Relaxed structures: Fm-3m NaCl(110) on P-4m2 Si3Ge(112) [diamond structure (110)]

2 cells of NaCl(110) on 1 of Si3Ge(112), with [001] along [1-10]; the film is strained by −1.2% and −1.5% in the plane and +1.2% along its normal. The learned potential PET-MAD placed the film on the substrate, for up to three pairs of terminations. DFT then relaxed up to 6 Å on each side of the interface, with the rest of the substrate held and the rest of the film rigid, and the same atoms of each slab alone.

The interface (20 Cl, 12 Ge, 4 H, 20 Na and 36 Si atoms), relaxed in r2SCAN+rVV10:
92
Lattice="5.4703 0 0 0 7.7543 0 0 0 56" pbc="T T F"
H 3.58 1.839 6.725
H 0.528 3.796 6.711
H 3.625 5.804 6.695
H 0.485 7.722 6.738
Si 1.407 3.798 7.918
Ge 2.717 5.775 7.935
Si 2.723 1.865 7.952
Si 1.353 7.719 7.954
Si 4.115 1.853 9.839
Ge 0.006 3.818 9.847
Si 4.096 5.774 9.874
Si 5.467 7.686 9.867
Ge 2.735 1.874 11.79
Si 1.366 3.836 11.813
Si 2.737 5.747 11.795
Si 1.374 7.663 11.771
Si 4.103 1.885 13.746
Si 0 3.805 13.727
Si 4.103 5.724 13.708
Ge 0 7.682 13.727
Si 1.368 3.794 15.646
Si 2.735 1.875 15.666
Ge 2.735 5.752 15.666
Si 1.368 7.71 15.685
Si 4.103 1.865 17.585
Ge 0 3.823 17.604
Si 4.103 5.781 17.624
Si 0 7.7 17.604
Ge 2.735 1.893 19.543
Si 2.735 5.77 19.543
Si 1.368 7.69 19.524
Si 1.368 3.851 19.562
Si 4.103 1.922 21.501
Si 0 3.841 21.481
Si 4.103 5.76 21.462
Ge 0 7.718 21.481
Si 2.735 1.911 23.42
Si 1.368 3.831 23.401
Ge 2.735 5.789 23.42
Si 1.368 7.746 23.439
Si 4.101 1.892 25.35
Ge 0.008 3.844 25.356
Si 4.109 5.802 25.386
Si 5.469 7.727 25.354
Ge 2.694 1.903 27.31
Si 1.349 3.871 27.322
Si 2.695 5.792 27.297
Si 1.334 7.701 27.282
Si 4.344 1.915 29.014
Si 4.301 5.778 29.001
Si 0.151 3.862 29.331
Ge 0.203 7.708 29.382
Cl 3.413 1.917 31.293
Cl 3.39 5.774 31.294
Na 0.762 1.929 31.536
Na 0.742 5.762 31.546
Na 3.481 3.846 33.341
Na 3.479 7.722 33.325
Cl 0.742 3.843 33.511
Cl 0.74 7.724 33.492
Na 0.736 1.902 35.436
Cl 3.471 1.904 35.374
Na 0.737 5.788 35.435
Cl 3.472 5.786 35.374
Cl 0.735 3.845 37.4
Na 3.47 3.845 37.4
Cl 0.735 7.722 37.4
Na 3.47 7.722 37.4
Na 0.735 1.906 39.386
Cl 3.47 1.906 39.386
Na 0.735 5.783 39.386
Cl 3.47 5.783 39.386
Cl 0.735 3.845 41.372
Na 3.47 3.845 41.372
Cl 0.735 7.722 41.372
Na 3.47 7.722 41.372
Na 0.735 1.906 43.358
Cl 3.47 1.906 43.358
Na 0.735 5.783 43.358
Cl 3.47 5.783 43.358
Na 3.469 3.846 45.312
Na 3.469 7.723 45.312
Cl 0.735 3.844 45.361
Cl 0.735 7.721 45.361
Cl 3.473 1.907 47.299
Cl 3.473 5.784 47.299
Na 0.739 1.909 47.397
Na 0.739 5.786 47.397
Na 3.471 3.843 49.139
Na 3.471 7.72 49.139
Cl 0.738 3.845 49.349
Cl 0.738 7.722 49.349

The strained slab of Fm-3m NaCl(110) alone (20 Cl and 20 Na atoms), relaxed in r2SCAN+rVV10:
40
Lattice="5.4703 0 0 0 7.7543 0 0 0 32" pbc="T T F"
Cl 3.465 1.906 7.03
Cl 3.451 5.784 7.027
Na 0.728 1.907 7.241
Na 0.709 5.784 7.232
Na 3.456 3.849 8.972
Na 3.456 7.723 8.968
Cl 0.72 3.851 9.082
Cl 0.72 7.726 9.077
Cl 3.454 1.907 11.025
Cl 3.457 5.787 11.023
Na 0.716 1.912 11.076
Na 0.718 5.793 11.074
Cl 0.721 3.846 13.024
Na 3.456 3.846 13.024
Cl 0.721 7.723 13.024
Na 3.456 7.723 13.024
Na 0.721 1.908 15.011
Cl 3.456 1.908 15.011
Na 0.721 5.785 15.011
Cl 3.456 5.785 15.011
Cl 0.721 3.846 16.997
Na 3.456 3.846 16.997
Cl 0.721 7.723 16.997
Na 3.456 7.723 16.997
Na 0.721 1.908 18.983
Cl 3.456 1.908 18.983
Na 0.721 5.785 18.983
Cl 3.456 5.785 18.983
Na 3.454 3.847 20.936
Na 3.454 7.724 20.936
Cl 0.721 3.845 20.986
Cl 0.721 7.723 20.986
Cl 3.458 1.908 22.923
Cl 3.458 5.785 22.923
Na 0.725 1.911 23.021
Na 0.725 5.788 23.021
Na 3.456 3.844 24.764
Na 3.456 7.721 24.764
Cl 0.723 3.846 24.973
Cl 0.723 7.723 24.973
